Relaxed point defects in In2BiSe (P-3m1)

Each is one defect in a periodic cell, named by the atoms that it adds and removes. Nearby atoms may have rearranged, and its site needn't be the most stable one. Unless it was free, the lattice is the bulk crystal's, which may come from another functional.

One Se vacancy (Bi12In24Se11), relaxed in r2SCAN+rVV10:
47
Lattice="4.7793 8.278 0 11.9483 -4.139 0 23.8966 0 -13.6087" pbc="T T T"
In 23.883 -0.109 -12.287
In 33.402 0.062 -12.289
In 26.368 4.218 -12.232
In 35.811 4.154 -12.223
In 28.735 -0.005 -12.122
In 31.126 4.158 -12.113
Bi 23.906 2.745 -11.649
Bi 31.139 -1.405 -11.173
Bi 26.304 -1.325 -11.156
Bi 28.691 2.773 -11.185
Bi 26.241 6.957 -11.165
Bi 33.502 2.725 -11.135
In 24.002 2.829 -8.85
In 21.57 -1.294 -8.269
In 19.209 2.731 -8.279
In 28.581 2.788 -8.295
In 26.301 -1.337 -8.247
In 21.52 6.778 -8.237
Se 16.75 1.328 -8.095
Se 23.882 -2.713 -7.978
Se 19.06 5.463 -7.972
Se 23.972 5.285 -7.851
Se 26.082 1.543 -7.781
Se 21.865 1.616 -7.73
Se 16.779 -1.467 -5.578
Se 21.54 -1.29 -5.575
Se 19.031 2.675 -5.581
Se 14.422 2.817 -5.573
Se 16.828 6.978 -5.589
In 16.583 1.218 -5.381
In 19.845 -3.395 -5.239
In 12.13 1.459 -5.243
In 19.207 5.51 -5.242
In 14.16 6.555 -5.183
In 21.325 1.38 -5.1
Bi 16.774 1.335 -2.494
Bi 7.089 1.463 -2.529
Bi 14.298 5.447 -2.498
Bi 11.834 1.278 -2.369
Bi 14.298 -2.731 -2.343
Bi 9.677 5.621 -2.258
In 9.332 -0.081 -1.457
In 16.7 4.062 -1.505
In 14.363 0.082 -1.446
In 11.991 4.023 -1.425
In 7.224 4.187 -1.387
In 4.784 0.131 -1.337
